Relaxed structures: Fm-3m Pt(111) on P-3m1 Hf2N2S(0001)

7 cells of Pt(111) on 4 of Hf2N2S(0001), with [3-1-2] along [11-20]; the film is strained by −3.0% and −3.0% in the plane and +4.2% along its normal. The learned potential PET-MAD placed the film on the substrate, for up to three pairs of terminations. DFT then relaxed up to 6 Å on each side of the interface, with the rest of the substrate held and the rest of the film rigid, and the same atoms of each slab alone.

The interface (Hf32N32Pt42S16), relaxed in r2SCAN+rVV10:
122
Lattice="7.1416 0 0 -3.5708 6.1848 0 0 0 51.2" pbc="T T F"
N -0.001 2.063 6.652
N 3.57 2.063 6.652
N -1.786 5.155 6.652
N 1.785 5.155 6.652
Hf 1.785 1.032 7.185
Hf 5.356 1.032 7.185
Hf -0.001 4.124 7.185
Hf 3.57 4.124 7.185
S 0.001 0.003 9.08
S 3.572 0.003 9.08
S -1.784 3.095 9.08
S 1.787 3.095 9.08
Hf -0.001 2.062 10.965
Hf 3.57 2.062 10.965
Hf -1.787 5.154 10.965
Hf 1.784 5.154 10.965
N 1.785 1.031 11.415
N 5.356 1.031 11.415
N 0 4.123 11.415
N 3.571 4.123 11.415
N 0 2.062 13.135
N 3.571 2.062 13.135
N -1.785 5.154 13.135
N 1.785 5.154 13.135
Hf 1.785 1.031 13.579
Hf 5.356 1.031 13.579
Hf 0 4.123 13.579
Hf 3.571 4.123 13.579
S 0 0 15.472
S 3.571 0 15.472
S -1.785 3.092 15.472
S 1.785 3.092 15.472
Hf 0 2.062 17.363
Hf 3.571 2.062 17.363
Hf -1.785 5.154 17.363
Hf 1.785 5.154 17.363
N 1.785 1.031 17.808
N 5.356 1.031 17.808
N 0 4.123 17.808
N 3.571 4.123 17.808
N 0 2.062 19.528
N 3.571 2.062 19.528
N -1.785 5.154 19.528
N 1.785 5.154 19.528
Hf 1.785 1.031 19.973
Hf 5.356 1.031 19.973
Hf 0 4.123 19.973
Hf 3.571 4.123 19.973
S 0 0 21.865
S 3.571 0 21.865
S -1.785 3.092 21.865
S 1.785 3.092 21.865
Hf 0 2.062 23.757
Hf 3.571 2.062 23.757
Hf -1.785 5.154 23.757
Hf 1.785 5.154 23.757
N 1.785 1.031 24.202
N 5.356 1.031 24.202
N 0 4.123 24.202
N 3.571 4.123 24.202
N 0.006 2.058 25.92
N 3.569 2.064 25.92
N -1.781 5.162 25.927
N 1.782 5.15 25.926
Hf 1.789 1.036 26.364
Hf 5.356 1.031 26.36
Hf -0.002 4.117 26.368
Hf 3.574 4.126 26.364
S -1.755 3.086 28.216
S 3.596 0.041 28.298
S 1.812 3.089 28.292
S 3.539 6.178 28.252
Hf -1.827 5.098 30.018
Hf 0.049 2.132 30.1
Hf 1.822 5.206 30.238
Hf 3.514 1.969 30.297
N 1.669 0.904 30.577
N 5.447 1.146 30.616
N 3.575 4.03 30.555
N -0.015 4.223 30.563
Pt 1.032 0.195 32.525
Pt 6.018 1.841 32.597
Pt 4.013 3.721 32.576
Pt -0.526 4.521 32.569
Pt 1.499 2.796 32.825
Pt 3.502 1.014 32.892
Pt 1.994 5.425 32.89
Pt -2.095 4.892 34.873
Pt -0.088 3.09 35.041
Pt 6.593 0.464 35.127
Pt 4.531 2.245 35.088
Pt 1.975 1.336 35.207
Pt 2.502 3.985 35.201
Pt 0.44 5.737 35.194
Pt -1.617 3.423 37.403
Pt 5.023 0.767 37.484
Pt 0.422 1.655 37.492
Pt 2.989 2.529 37.518
Pt 0.934 4.286 37.498
Pt 3.502 5.186 37.472
Pt -1.11 6.049 37.483
Pt 0.923 0.177 39.828
Pt 3.474 1.061 39.828
Pt -1.117 1.944 39.828
Pt 1.434 2.828 39.828
Pt 3.984 3.711 39.828
Pt -0.607 4.595 39.828
Pt 1.944 5.478 39.828
Pt 6.538 0.468 42.18
Pt 1.947 1.352 42.18
Pt 4.498 2.235 42.18
Pt -0.093 3.119 42.18
Pt 2.457 4.002 42.18
Pt -2.134 4.886 42.18
Pt 0.417 5.769 42.18
Pt 5.005 0.76 44.576
Pt 0.414 1.643 44.576
Pt 2.964 2.527 44.576
Pt -1.627 3.41 44.576
Pt 0.924 4.294 44.576
Pt 3.474 5.178 44.576
Pt -1.117 6.061 44.576

The strained slab of Fm-3m Pt(111) alone (Pt42), relaxed in r2SCAN+rVV10:
42
Lattice="7.1416 0 0 -3.5708 6.1848 0 0 0 25.6" pbc="T T F"
Pt 5.028 0.696 6.871
Pt 0.437 1.579 6.871
Pt 2.987 2.463 6.871
Pt -1.604 3.346 6.871
Pt 0.947 4.23 6.871
Pt 3.497 5.113 6.871
Pt -1.094 5.997 6.871
Pt 1.292 0.514 9.274
Pt 3.842 1.398 9.274
Pt -0.749 2.281 9.273
Pt 1.802 3.165 9.274
Pt 4.352 4.048 9.273
Pt -0.239 4.932 9.273
Pt 2.312 5.816 9.274
Pt 4.778 0.426 11.639
Pt 0.187 1.309 11.639
Pt 2.738 2.193 11.639
Pt 5.288 3.076 11.639
Pt 0.697 3.96 11.639
Pt 3.248 4.843 11.639
Pt -1.343 5.727 11.639
Pt 1.03 0.22 14.011
Pt 3.581 1.103 14.011
Pt -1.01 1.987 14.011
Pt 1.54 2.87 14.011
Pt 4.091 3.754 14.011
Pt -0.5 4.637 14.011
Pt 2.05 5.521 14.011
Pt 6.645 0.51 16.362
Pt 2.054 1.394 16.362
Pt 4.604 2.278 16.362
Pt 0.013 3.161 16.362
Pt 2.564 4.045 16.362
Pt -2.027 4.928 16.362
Pt 0.523 5.812 16.362
Pt 5.111 0.802 18.758
Pt 0.52 1.686 18.758
Pt 3.071 2.57 18.758
Pt -1.52 3.453 18.758
Pt 1.031 4.337 18.758
Pt 3.581 5.22 18.758
Pt -1.01 6.104 18.758
